Relaxed point defects in BeCN2 (P-1)

Each is one defect in a periodic cell, named by the atoms that it adds and removes. Nearby atoms may have rearranged, and its site needn't be the most stable one. Unless it was free, the lattice is the bulk crystal's, which may come from another functional.

One Be vacancy (Be27C28N56), relaxed in r2SCAN:
111
Lattice="-5.1483 -6.8616 0.0165 -0.0518 13.7593 -0.0244 -0.6928 13.7884 -15.0474" pbc="T T T"
N -5.203 8.656 -14.57
Be -1.918 12.002 -14.375
Be -1.941 18.991 -14.382
N -2.102 22.444 -14.423
C -4.605 11.957 -14.334
C -4.624 18.889 -14.348
N -4.964 15.067 -14.229
N -2.236 15.473 -14.25
Be -3.682 22.431 -13.947
N -5.732 11.722 -13.73
N -5.737 18.598 -13.746
C -0.931 22.264 -13.66
N -3.381 12.032 -13.612
C -1.016 15.506 -13.648
N -3.403 19.004 -13.624
Be -3.654 15.406 -13.528
N -3.752 8.663 -12.307
N -0.94 15.528 -12.258
Be -0.79 18.943 -12.257
Be -0.759 12.016 -12.241
C -3.445 12.154 -12.201
C -3.473 19.078 -12.211
N -0.972 22.391 -12.237
N -3.765 15.843 -12.079
N -4.548 5.519 -11.578
C -4.838 8.653 -11.598
N -4.566 12.399 -11.596
Be -2.38 8.643 -11.497
N -2.221 12.059 -11.489
C -4.896 15.621 -11.492
N -2.248 18.991 -11.5
Be -2.372 15.655 -11.407
N -4.882 8.637 -10.172
Be -4.749 5.274 -10.059
C -2.28 12.009 -10.075
Be -4.773 12.175 -10.072
N -4.929 15.513 -10.09
C -2.305 18.911 -10.087
N -2.522 8.611 -9.926
N -2.54 15.442 -9.876
N -3.361 4.994 -9.428
C -3.711 8.628 -9.39
N -3.39 11.879 -9.439
N -1.082 12.069 -9.359
N -1.107 18.971 -9.37
Be -1.076 15.435 -9.269
C -3.734 15.482 -9.344
Be -1.083 8.575 -9.224
N -3.725 8.639 -7.958
Be -3.524 5.081 -7.901
Be -3.552 11.981 -7.913
C -1.021 12.054 -7.936
N -3.742 15.466 -7.928
C -1.047 18.937 -7.947
N -0.844 8.576 -7.673
N -0.865 15.436 -7.719
N -4.995 5.203 -7.365
N -5.021 12.099 -7.376
C -4.808 1.715 -7.103
N -2.12 5.153 -7.13
C -4.842 8.611 -7.136
Be -2.322 8.692 -7.147
N -2.147 12.054 -7.143
Be -2.321 15.429 -7.138
Be -4.816 5.229 -5.825
Be -4.843 12.09 -5.834
N -4.707 1.711 -5.674
C -2.167 5.155 -5.716
N -4.764 8.606 -5.696
C -2.193 12.058 -5.728
N -2.458 8.776 -5.616
N -2.418 15.432 -5.592
N -3.371 5.181 -5.209
N -3.397 12.067 -5.221
N -1 5.133 -4.952
Be -1.051 8.518 -4.993
C -3.562 8.657 -4.962
N -1.026 12.063 -4.967
C -3.49 1.703 -4.943
Be -1.023 15.453 -4.88
Be -3.597 5.121 -3.666
Be -3.623 11.934 -3.682
C -1.106 12.004 -3.561
N -3.523 1.739 -3.524
C -1.083 5.108 -3.545
N -1.203 8.288 -3.48
N -3.584 8.597 -3.54
N -1.148 15.489 -3.293
N -2.227 5.032 -2.955
N -2.246 11.854 -2.976
C -2.328 8.519 -2.855
N -5.002 -1.73 -2.826
C -2.304 1.734 -2.777
Be -5.008 1.82 -2.797
N -5.028 5.225 -2.839
Be -4.877 8.631 -2.491
Be -2.419 5.371 -1.465
N -2.423 8.634 -1.494
Be -2.393 -1.665 -1.447
C -5.057 -1.588 -1.415
N -2.456 1.716 -1.378
C -5.086 5.318 -1.425
N -0.1 9.075 -1.333
N -5.176 -5.121 -0.794
N -1.019 5.55 -0.822
C -1.261 8.776 -0.797
N -1.064 12.376 -0.827
N -3.841 -1.712 -0.689
N -3.866 5.257 -0.702
Be -3.959 1.721 -0.646
C -1.346 1.71 -0.548
